Relaxed crystal structures

BaMg5Bi4 (P-3m1), relaxed in r2SCAN+rVV10:
{"group": "P-3m1", "cell": {"a": 4.756, "c": 15.643}, "sites": [["Ba", "1a", 0, 0, 0], ["Mg", "1b", 0, 0, 0.5], ["Mg", "2d", "1/3", "2/3", 0.2048], ["Mg", "2d", "1/3", "2/3", 0.67], ["Bi", "2d", "1/3", "2/3", 0.3962], ["Bi", "2d", "1/3", "2/3", 0.8581]]}

LaMg2Bi2 (P-3m1), relaxed in r2SCAN+rVV10:
{"group": "P-3m1", "cell": {"a": 4.779, "c": 7.701}, "sites": [["La", "1a", 0, 0, 0], ["Mg", "2d", "1/3", "2/3", 0.3634], ["Bi", "2d", "1/3", "2/3", 0.7478]]}

MgZrBi (P4/nmm), relaxed in r2SCAN+rVV10:
{"group": "P4/nmm", "origin": 2, "cell": {"a": 4.387, "c": 7.53}, "sites": [["Mg", "2c", 0.25, 0.25, 0.3114], ["Zr", "2a", 0.75, 0.25, 0], ["Bi", "2c", 0.25, 0.25, 0.704]]}

MgZrBi (P4/nmm), relaxed in r2SCAN+rVV10:
{"group": "P4/nmm", "origin": 2, "cell": {"a": 4.184, "c": 8.115}, "sites": [["Mg", "2a", 0.75, 0.25, 0], ["Zr", "2c", 0.25, 0.25, 0.344], ["Bi", "2c", 0.25, 0.25, 0.7092]]}

MgRhBi (F-43m), relaxed in r2SCAN+rVV10:
{"group": "F-43m", "cell": {"a": 6.331}, "sites": [["Mg", "4a", 0, 0, 0], ["Rh", "4c", 0.25, 0.25, 0.25], ["Bi", "4b", 0.5, 0.5, 0.5]]}
